Hexagonal NbAgAu from first principles

NbAgAu was derived from NbCu2 (P6/mmm; itself a constructed crystal) by replacing 50% of the Cu by Ag in an ordered pattern, then replacing Cu by Au.

Method
Structure relaxed by r2SCAN in our DFT code. Relaxed separately: the hybrid HSE06 (our DFT code), PBEsol (our DFT code) and the machine-learned potential MACE-MPA-0.

Computing times, on virtual CPUs of a shared AMD EPYC server
Method | k-points | One run
r2SCAN (our DFT code) | 9×9×7 | 35 s on 1 CPU
r2SCAN (VASP) | 9×9×7 | not given
PBEsol (our DFT code) | 9×9×7 | 23 s on 1 CPU
r2SCAN (our DFT code, second run) | 9×9×7 | 52 s on 1 CPU
r2SCAN-L (VASP) | 9×9×7 | not given
HSE06 (our DFT code) | 7×7×6 | 33 s on 4 CPUs
MACE-MPA-0 | n/a | under 1 s on 1 CPU
One run is the wall time to compute the 6-atom cell from scratch, at fixed geometry with those k-points, plus any analysis of its bands, orbitals and charges, which differs between methods.

HSE06 tends to make a metal's bands too wide and its moments too large, so a GGA is often nearer to measurement. The density of states is a broadened average over interpolated bands, and can be 20% or more from the value at the Fermi level itself.

Structure
data_NbAgAu
_symmetry_space_group_name_H-M 'P63/mmc'
_symmetry_Int_Tables_number 194
_cell_length_a 4.67
_cell_length_b 4.67
_cell_length_c 5.445
_cell_angle_alpha 90
_cell_angle_beta 90
_cell_angle_gamma 120
loop_
_atom_site_label
_atom_site_fract_x
_atom_site_fract_y
_atom_site_fract_z
Ag1 0.3333 0.6667 0.25
Au1 0.6667 0.3333 0.25
Nb1 0 0 0

Properties
Property | r2SCAN | HSE06 | PBEsol | MACE-MPA-0
Formation energy (eV/atom) | 0.010 | 0.061 | −0.033 | 0.049
Volume per atom (Å³) | 17.14 | 17.08 | 16.72 | 17.44
Bulk modulus (GPa) | n/a | 169 | 184 | 157
Density of states at E_F (states/eV per atom) | 0.26 | 0.31 | 0.33 | n/a
Shear modulus (GPa) | n/a | 71 | 73 | 53
Debye temperature from elasticity (K) | n/a | 303 | 308 | 264
Highest phonon at Γ (cm⁻¹) | 203 | n/a | 206 | 189

It has no band gap in r2SCAN, and the states at the Fermi level are mainly Nb d. It has none in HSE06 either.

Stability
At 0 K, r2SCAN finds no imaginary vibration at the zone centre, though HSE06 finds it unstable, with imaginary vibration at the zone centre (down to 204i cm⁻¹).